Relaxed structures from a DFT study of gaseous CF2Cl2; name: dichlorodifluoromethane

They can include metastable forms and fragments. An ion may have rearranged or come apart. Learned potentials proposed many of the starting structures.

The neutral form of CF2Cl2 (1 C, 2 Cl and 2 F atoms, singlet), relaxed in ωB97X-D3(BJ):
5
pbc="F F F"
C -0.08 -0.008 -0.011
F -0.75 -1.157 -0.117
F -0.961 0.989 -0.114
Cl 0.704 0.067 1.559
Cl 1.087 0.108 -1.318

The cation of CF2Cl2 (1 C, 2 Cl and 2 F atoms, charge +1, doublet), relaxed in ωB97X-D3(BJ):
5
pbc="F F F"
C -0.079 0.209 -0.036
F -1.275 0.455 -0.45
F 0.618 1.276 0.157
Cl 0.77 -1.02 -1.026
Cl -0.034 -0.921 1.355

The anion of CF2Cl2 (1 C, 2 Cl and 2 F atoms, charge -1, doublet), relaxed in ωB97X-D3(BJ):
5
pbc="F F F"
C -0.094 0.055 0.124
F -0.566 1.262 -0.226
F 0.69 0.238 1.198
Cl -1.504 -0.975 0.628
Cl 1.474 -0.58 -1.724
